Relaxed structures from a DFT study of Ge (Fd-3m); in tension along [211]

They can include metastable forms, forms that only their symmetry keeps from distorting, and reference structures, such as a clean host or a free molecule. Many lattices were held, and may come from another functional.

The crystal (Ge), relaxed in r2SCAN with its tensile strain held at 1% and its other strains free:
{"group": "C2/m", "cell": {"a": 6.964, "b": 4.008, "c": 4.021, "beta": 124.71}, "sites": [["Ge", "4i", 0.1248, 0.5, 0.874]]}

The crystal (Ge), relaxed in r2SCAN with its tensile strain held at 2.5% and its other strains free:
{"group": "C2/m", "cell": {"a": 6.975, "b": 3.996, "c": 4.027, "beta": 123.89}, "sites": [["Ge", "4i", 0.1247, 0.5, 0.8728]]}

The crystal (Ge), relaxed in r2SCAN with its tensile strain held at 5% and its other strains free:
{"group": "C2/m", "cell": {"a": 6.987, "b": 3.98, "c": 4.04, "beta": 122.54}, "sites": [["Ge", "4i", 0.1245, 0.5, 0.8707]]}

The crystal (Ge), relaxed in r2SCAN with its tensile strain held at 7.5% and its other strains free:
{"group": "C2/m", "cell": {"a": 7.001, "b": 3.967, "c": 4.054, "beta": 121.19}, "sites": [["Ge", "4i", 0.1246, 0.5, 0.8692]]}

The crystal (Ge), relaxed in r2SCAN with its tensile strain held at 10% and its other strains free:
{"group": "C2/m", "cell": {"a": 7.013, "b": 3.957, "c": 4.067, "beta": 119.84}, "sites": [["Ge", "4i", 0.1249, 0.5, 0.8683]]}

The crystal (Ge), relaxed in r2SCAN with its tensile strain held at 12.5% and its other strains free:
{"group": "C2/m", "cell": {"a": 7.023, "b": 3.945, "c": 4.085, "beta": 118.53}, "sites": [["Ge", "4i", 0.1252, 0.5, 0.8671]]}

The crystal (Ge), relaxed in r2SCAN with its tensile strain held at 15% and its other strains free:
{"group": "C2/m", "cell": {"a": 7.035, "b": 3.935, "c": 4.106, "beta": 117.25}, "sites": [["Ge", "4i", 0.1258, 0.5, 0.8669]]}

The crystal (Ge), relaxed in r2SCAN with its tensile strain held at 17.5% and its other strains free:
{"group": "C2/m", "cell": {"a": 7.039, "b": 3.923, "c": 4.126, "beta": 115.93}, "sites": [["Ge", "4i", 0.1265, 0.5, 0.8666]]}

The crystal (Ge), relaxed in r2SCAN with its tensile strain held at 22.5% and its other strains free:
{"group": "C2/m", "cell": {"a": 7.064, "b": 3.888, "c": 4.168, "beta": 113.39}, "sites": [["Ge", "4i", 0.1291, 0.5, 0.8704]]}

The crystal (Ge), relaxed in r2SCAN with its tensile strain held at 20% and its other strains free:
{"group": "C2/m", "cell": {"a": 7.055, "b": 3.907, "c": 4.147, "beta": 114.68}, "sites": [["Ge", "4i", 0.1278, 0.5, 0.8685]]}

The crystal (Ge), relaxed in PBEsol with its tensile strain held at 1% and its other strains free:
{"group": "C2/m", "cell": {"a": 6.956, "b": 4.003, "c": 4.016, "beta": 124.71}, "sites": [["Ge", "4i", 0.1248, 0.5, 0.8739]]}

The crystal (Ge), relaxed in PBEsol with its tensile strain held at 2.5% and its other strains free:
{"group": "C2/m", "cell": {"a": 6.965, "b": 3.99, "c": 4.022, "beta": 123.88}, "sites": [["Ge", "4i", 0.1245, 0.5, 0.8724]]}

The crystal (Ge), relaxed in PBEsol with its tensile strain held at 5% and its other strains free:
{"group": "C2/m", "cell": {"a": 6.982, "b": 3.971, "c": 4.033, "beta": 122.51}, "sites": [["Ge", "4i", 0.1243, 0.5, 0.8702]]}

The crystal (Ge), relaxed in PBEsol with its tensile strain held at 7.5% and its other strains free:
{"group": "C2/m", "cell": {"a": 6.99, "b": 3.957, "c": 4.043, "beta": 121.12}, "sites": [["Ge", "4i", 0.1244, 0.5, 0.8682]]}

The crystal (Ge), relaxed in PBEsol with its tensile strain held at 10% and its other strains free:
{"group": "C2/m", "cell": {"a": 7.0, "b": 3.944, "c": 4.055, "beta": 119.73}, "sites": [["Ge", "4i", 0.1246, 0.5, 0.8666]]}

The crystal (Ge), relaxed in PBEsol with its tensile strain held at 12.5% and its other strains free:
{"group": "C2/m", "cell": {"a": 7.012, "b": 3.93, "c": 4.068, "beta": 118.37}, "sites": [["Ge", "4i", 0.1249, 0.5, 0.8655]]}

The crystal (Ge), relaxed in PBEsol with its tensile strain held at 15% and its other strains free:
{"group": "C2/m", "cell": {"a": 7.027, "b": 3.915, "c": 4.084, "beta": 117.05}, "sites": [["Ge", "4i", 0.1253, 0.5, 0.8648]]}

The crystal (Ge), relaxed in PBEsol with its tensile strain held at 17.5% and its other strains free:
{"group": "C2/m", "cell": {"a": 7.032, "b": 3.898, "c": 4.095, "beta": 115.63}, "sites": [["Ge", "4i", 0.126, 0.5, 0.864]]}

The crystal (Ge), relaxed in PBEsol with its tensile strain held at 22.5% and its other strains free:
{"group": "C2/m", "cell": {"a": 7.069, "b": 3.824, "c": 4.121, "beta": 112.93}, "sites": [["Ge", "4i", 0.1267, 0.5, 0.8629]]}

The crystal (Ge), relaxed in PBEsol with its tensile strain held at 25% and its other strains free:
{"group": "C2/m", "cell": {"a": 7.085, "b": 3.78, "c": 4.12, "beta": 111.4}, "sites": [["Ge", "4i", 0.1277, 0.5, 0.8619]]}

The crystal (Ge), relaxed in PBEsol with its tensile strain held at 20% and its other strains free:
{"group": "C2/m", "cell": {"a": 7.052, "b": 3.862, "c": 4.108, "beta": 114.29}, "sites": [["Ge", "4i", 0.1263, 0.5, 0.8633]]}

The crystal (Ge), relaxed in RPBE with its tensile strain held at 1% and its other strains free:
{"group": "C2/m", "cell": {"a": 7.13, "b": 4.105, "c": 4.118, "beta": 124.71}, "sites": [["Ge", "4i", 0.1248, 0.5, 0.874]]}

The crystal (Ge), relaxed in RPBE with its tensile strain held at 2.5% and its other strains free:
{"group": "C2/m", "cell": {"a": 7.141, "b": 4.093, "c": 4.126, "beta": 123.91}, "sites": [["Ge", "4i", 0.1246, 0.5, 0.8726]]}

The crystal (Ge), relaxed in RPBE with its tensile strain held at 5% and its other strains free:
{"group": "C2/m", "cell": {"a": 7.158, "b": 4.077, "c": 4.141, "beta": 122.59}, "sites": [["Ge", "4i", 0.1244, 0.5, 0.8708]]}

The crystal (Ge), relaxed in RPBE with its tensile strain held at 7.5% and its other strains free:
{"group": "C2/m", "cell": {"a": 7.172, "b": 4.065, "c": 4.156, "beta": 121.25}, "sites": [["Ge", "4i", 0.1245, 0.5, 0.8693]]}

The crystal (Ge), relaxed in RPBE with its tensile strain held at 10% and its other strains free:
{"group": "C2/m", "cell": {"a": 7.185, "b": 4.054, "c": 4.171, "beta": 119.91}, "sites": [["Ge", "4i", 0.1248, 0.5, 0.8681]]}

The crystal (Ge), relaxed in RPBE with its tensile strain held at 12.5% and its other strains free:
{"group": "C2/m", "cell": {"a": 7.199, "b": 4.043, "c": 4.188, "beta": 118.59}, "sites": [["Ge", "4i", 0.1252, 0.5, 0.8676]]}

The crystal (Ge), relaxed in RPBE with its tensile strain held at 15% and its other strains free:
{"group": "C2/m", "cell": {"a": 7.219, "b": 4.031, "c": 4.215, "beta": 117.41}, "sites": [["Ge", "4i", 0.1257, 0.5, 0.8676]]}

The crystal (Ge), relaxed in RPBE with its tensile strain held at 17.5% and its other strains free:
{"group": "C2/m", "cell": {"a": 7.231, "b": 4.018, "c": 4.238, "beta": 116.15}, "sites": [["Ge", "4i", 0.1265, 0.5, 0.868]]}

The crystal (Ge), relaxed in RPBE with its tensile strain held at 22.5% and its other strains free:
{"group": "C2/m", "cell": {"a": 7.243, "b": 3.996, "c": 4.296, "beta": 113.73}, "sites": [["Ge", "4i", 0.1302, 0.5, 0.8744]]}

The crystal (Ge), relaxed in RPBE with its tensile strain held at 21.25% and its other strains free:
{"group": "C2/m", "cell": {"a": 7.248, "b": 3.987, "c": 4.277, "beta": 114.32}, "sites": [["Ge", "4i", 0.1282, 0.5, 0.8705]]}

The crystal (Ge), relaxed in RPBE with its tensile strain held at 20% and its other strains free:
{"group": "C2/m", "cell": {"a": 7.243, "b": 3.999, "c": 4.266, "beta": 114.95}, "sites": [["Ge", "4i", 0.1276, 0.5, 0.8698]]}
